Relaxed structures: Pm-3m SrTl(110) on Cmc21 Zn2PN3(100)

5 cells of SrTl(110) on 4 of Zn2PN3(100), with [1-10] along [010]; the film is strained by −2.4% and −4.7% in the plane and +1.6% along its normal. The learned potential PET-MAD placed the film on the substrate, for up to three pairs of terminations. DFT then relaxed up to 6 Å on each side of the interface, with the rest of the substrate held and the rest of the film rigid, and the same atoms of each slab alone.

The interface (96 N, 32 P, 25 Sr, 25 Tl and 64 Zn atoms), relaxed in r2SCAN+rVV10:
242
Lattice="0 5.4378 0 -19.6796 0 0 0 0 44.8" pbc="T T F"
N -17.692 1.644 6.792
N -12.772 1.644 6.792
N -7.852 1.644 6.792
N -2.932 1.644 6.792
N -15.232 3.795 6.793
N -10.312 3.795 6.793
N -5.393 3.795 6.793
N -0.473 3.795 6.793
Zn -19.587 1.952 6.879
Zn -14.667 1.952 6.879
Zn -9.748 1.952 6.879
Zn -4.828 1.952 6.879
Zn -17.125 3.486 6.881
Zn -12.206 3.486 6.881
Zn -7.286 3.486 6.881
Zn -2.366 3.486 6.881
P -17.286 0.882 8.143
P -12.366 0.882 8.143
P -7.446 0.882 8.143
P -2.526 0.882 8.143
P -14.826 4.558 8.143
P -9.906 4.558 8.143
P -4.986 4.558 8.143
P -0.066 4.558 8.143
N -15.57 0.652 8.162
N -10.65 0.652 8.162
N -5.73 0.652 8.162
N -0.81 0.652 8.162
N -18.03 4.788 8.163
N -13.11 4.788 8.163
N -8.19 4.788 8.163
N -3.27 4.788 8.163
N -17.682 1.648 9.521
N -12.762 1.648 9.521
N -7.843 1.648 9.521
N -2.923 1.648 9.521
N -15.223 3.79 9.52
N -10.303 3.79 9.52
N -5.383 3.79 9.52
N -0.463 3.79 9.52
Zn -19.675 1.855 9.744
Zn -14.755 1.855 9.744
Zn -9.835 1.855 9.744
Zn -4.915 1.855 9.744
Zn -17.214 3.583 9.744
Zn -12.295 3.583 9.744
Zn -7.375 3.583 9.744
Zn -2.455 3.583 9.744
Zn -17.223 0.866 11.293
Zn -12.303 0.866 11.293
Zn -7.383 0.866 11.293
Zn -2.463 0.866 11.293
Zn -14.764 4.571 11.293
Zn -9.845 4.571 11.293
Zn -4.925 4.571 11.293
Zn -0.005 4.571 11.293
N -15.229 1.066 11.498
N -10.31 1.066 11.498
N -5.39 1.066 11.498
N -0.47 1.066 11.498
N -17.689 4.371 11.498
N -12.77 4.371 11.498
N -7.85 4.371 11.498
N -2.93 4.371 11.498
P -14.822 1.851 12.841
P -9.902 1.851 12.841
P -4.982 1.851 12.841
P -0.062 1.851 12.841
N -18.041 2.075 12.841
N -13.121 2.075 12.841
N -8.201 2.075 12.841
N -3.281 2.075 12.841
N -15.581 3.363 12.841
N -10.661 3.363 12.841
N -5.741 3.363 12.841
N -0.821 3.363 12.841
P -17.282 3.587 12.841
P -12.362 3.587 12.841
P -7.442 3.587 12.841
P -2.522 3.587 12.841
N -15.229 1.066 14.185
N -10.31 1.066 14.185
N -5.39 1.066 14.185
N -0.47 1.066 14.185
N -17.689 4.371 14.185
N -12.77 4.371 14.185
N -7.85 4.371 14.185
N -2.93 4.371 14.185
Zn -17.22 0.866 14.375
Zn -12.3 0.866 14.375
Zn -7.38 0.866 14.375
Zn -2.46 0.866 14.375
Zn -14.76 4.572 14.375
Zn -9.84 4.572 14.375
Zn -4.92 4.572 14.375
Zn 0 4.572 14.375
Zn -14.76 1.853 15.962
Zn -9.84 1.853 15.962
Zn -4.92 1.853 15.962
Zn 0 1.853 15.962
Zn -17.22 3.584 15.962
Zn -12.3 3.584 15.962
Zn -7.38 3.584 15.962
Zn -2.46 3.584 15.962
N -17.689 1.653 16.152
N -12.77 1.653 16.152
N -7.85 1.653 16.152
N -2.93 1.653 16.152
N -15.229 3.785 16.152
N -10.31 3.785 16.152
N -5.39 3.785 16.152
N -0.47 3.785 16.152
N -15.581 0.644 17.496
N -10.661 0.644 17.496
N -5.741 0.644 17.496
N -0.821 0.644 17.496
P -17.282 0.868 17.496
P -12.362 0.868 17.496
P -7.442 0.868 17.496
P -2.522 0.868 17.496
P -14.822 4.57 17.496
P -9.902 4.57 17.496
P -4.982 4.57 17.496
P -0.062 4.57 17.496
N -18.041 4.794 17.496
N -13.121 4.794 17.496
N -8.201 4.794 17.496
N -3.281 4.794 17.496
N -12.765 1.647 18.847
N -17.702 1.656 18.839
N -7.855 1.661 18.835
N -2.95 1.672 18.829
N -15.241 3.768 18.828
N -10.319 3.773 18.838
N -5.396 3.788 18.843
N -0.471 3.797 18.852
Zn -14.754 1.842 19.018
Zn -0.001 1.863 19.039
Zn -7.389 3.591 19.022
Zn -2.459 3.597 19.027
Zn -9.861 1.839 19.051
Zn -4.943 1.855 19.05
Zn -17.236 3.587 19.052
Zn -12.306 3.585 19.069
Zn -12.28 0.814 20.621
Zn -7.392 0.839 20.555
Zn -17.259 0.883 20.649
Zn -2.478 0.886 20.562
Zn -19.674 4.625 20.622
Zn -14.774 4.571 20.554
Zn -4.933 4.582 20.631
Zn -9.875 4.506 20.668
N -15.288 1.048 20.758
N -10.293 0.986 20.809
N -0.518 1.111 20.834
N -17.69 4.401 20.829
N -7.89 4.357 20.791
N -2.949 4.402 20.789
N -5.389 1.058 20.855
N -12.804 4.363 20.884
N -13.16 1.997 21.996
N -5.769 3.391 22.035
P -14.815 1.831 22.081
N -8.203 2.021 22.137
P -0.053 1.964 22.134
N -18.075 2.094 22.073
N -10.691 3.273 22.064
N -15.586 3.355 22.148
P -12.343 3.428 22.142
P -7.443 3.548 22.111
N -0.826 3.471 22.127
P -2.521 3.641 22.142
P -9.94 1.804 22.153
P -4.991 1.945 22.158
N -3.273 2.115 22.155
P -17.312 3.56 22.159
Zn -14.483 4.738 23.235
Zn -7.159 0.637 23.252
Zn -2.294 0.747 23.326
N -15.161 1.077 23.473
N -7.78 4.265 23.52
N -2.933 4.381 23.52
N -10.335 1.136 23.57
N -5.39 1.329 23.609
N -0.47 1.309 23.571
N -12.753 3.981 23.638
N -17.728 4.197 23.587
Zn -19.582 4.881 23.841
Zn -12.009 0.269 24.172
Zn -4.657 5.062 24.243
Zn -16.741 0.259 24.28
Zn -9.252 5.214 24.435
Sr -18.607 2.494 25.404
Sr -14.63 2.527 25.488
Sr -10.849 2.742 25.508
Sr -6.796 2.861 25.452
Sr -2.854 2.915 25.653
Tl -0.632 5.208 26.639
Tl -12.87 0.078 26.767
Tl -8.512 0.092 26.903
Tl -16.623 5.423 26.881
Tl -5.091 5.354 26.855
Tl -0.82 2.635 28.625
Tl -16.723 2.688 28.723
Tl -12.765 2.716 28.702
Tl -8.784 2.74 28.739
Tl -4.92 2.68 28.753
Sr -2.826 5.388 29.316
Sr -10.758 5.432 29.418
Sr -18.61 5.391 29.509
Sr -14.678 5.422 29.486
Sr -6.802 5.41 29.583
Sr -18.606 2.683 32.292
Sr -14.67 2.683 32.292
Sr -10.734 2.683 32.292
Sr -6.798 2.683 32.292
Sr -2.862 2.683 32.292
Tl -16.638 5.402 32.292
Tl -12.702 5.402 32.292
Tl -8.766 5.402 32.292
Tl -4.83 5.402 32.292
Tl -0.894 5.402 32.292
Sr -18.606 5.397 35.098
Sr -14.67 5.397 35.098
Sr -10.735 5.397 35.098
Sr -6.799 5.397 35.098
Sr -2.863 5.397 35.098
Tl -16.632 2.68 35.483
Tl -12.696 2.68 35.483
Tl -8.76 2.68 35.483
Tl -4.824 2.68 35.483
Tl -0.888 2.68 35.483
Tl -16.638 5.43 37.89
Tl -12.703 5.43 37.89
Tl -8.767 5.43 37.89
Tl -4.831 5.43 37.89
Tl -0.895 5.43 37.89
Sr -18.605 2.706 38.351
Sr -14.669 2.706 38.351
Sr -10.733 2.706 38.351
Sr -6.798 2.706 38.351
Sr -2.862 2.706 38.351

The strained slab of Pm-3m SrTl(110) alone (25 Sr and 25 Tl atoms), relaxed in r2SCAN+rVV10:
50
Lattice="0 5.4378 0 -19.6796 0 0 0 0 25.6" pbc="T T F"
Sr -18.995 2.705 6.755
Sr -15.06 2.71 6.754
Sr -11.119 2.709 6.756
Sr -7.18 2.702 6.753
Sr -3.249 2.704 6.756
Tl -17.026 5.433 7.19
Tl -13.089 5.433 7.188
Tl -9.154 5.431 7.186
Tl -5.213 5.425 7.193
Tl -1.283 5.428 7.19
Tl -17.018 2.669 9.628
Tl -13.088 2.671 9.623
Tl -9.151 2.672 9.625
Tl -5.21 2.671 9.634
Tl -1.279 2.67 9.629
Sr -18.989 5.389 9.986
Sr -15.054 5.39 9.987
Sr -11.121 5.39 9.986
Sr -7.187 5.391 9.982
Sr -3.246 5.391 9.987
Sr -18.993 2.68 12.788
Sr -15.056 2.68 12.788
Sr -11.121 2.68 12.788
Sr -7.185 2.68 12.788
Sr -3.249 2.68 12.788
Tl -17.025 5.399 12.788
Tl -13.089 5.399 12.788
Tl -9.153 5.399 12.788
Tl -5.217 5.399 12.788
Tl -1.281 5.399 12.788
Sr -18.993 5.394 15.593
Sr -15.057 5.394 15.593
Sr -11.121 5.394 15.593
Sr -7.185 5.394 15.593
Sr -3.249 5.394 15.593
Tl -17.018 2.677 15.978
Tl -13.082 2.677 15.978
Tl -9.146 2.677 15.978
Tl -5.21 2.677 15.978
Tl -1.274 2.677 15.978
Tl -17.025 5.427 18.386
Tl -13.089 5.427 18.386
Tl -9.153 5.427 18.386
Tl -5.217 5.427 18.386
Tl -1.281 5.427 18.386
Sr -18.992 2.703 18.847
Sr -15.056 2.703 18.847
Sr -11.12 2.703 18.847
Sr -7.184 2.703 18.847
Sr -3.248 2.703 18.847
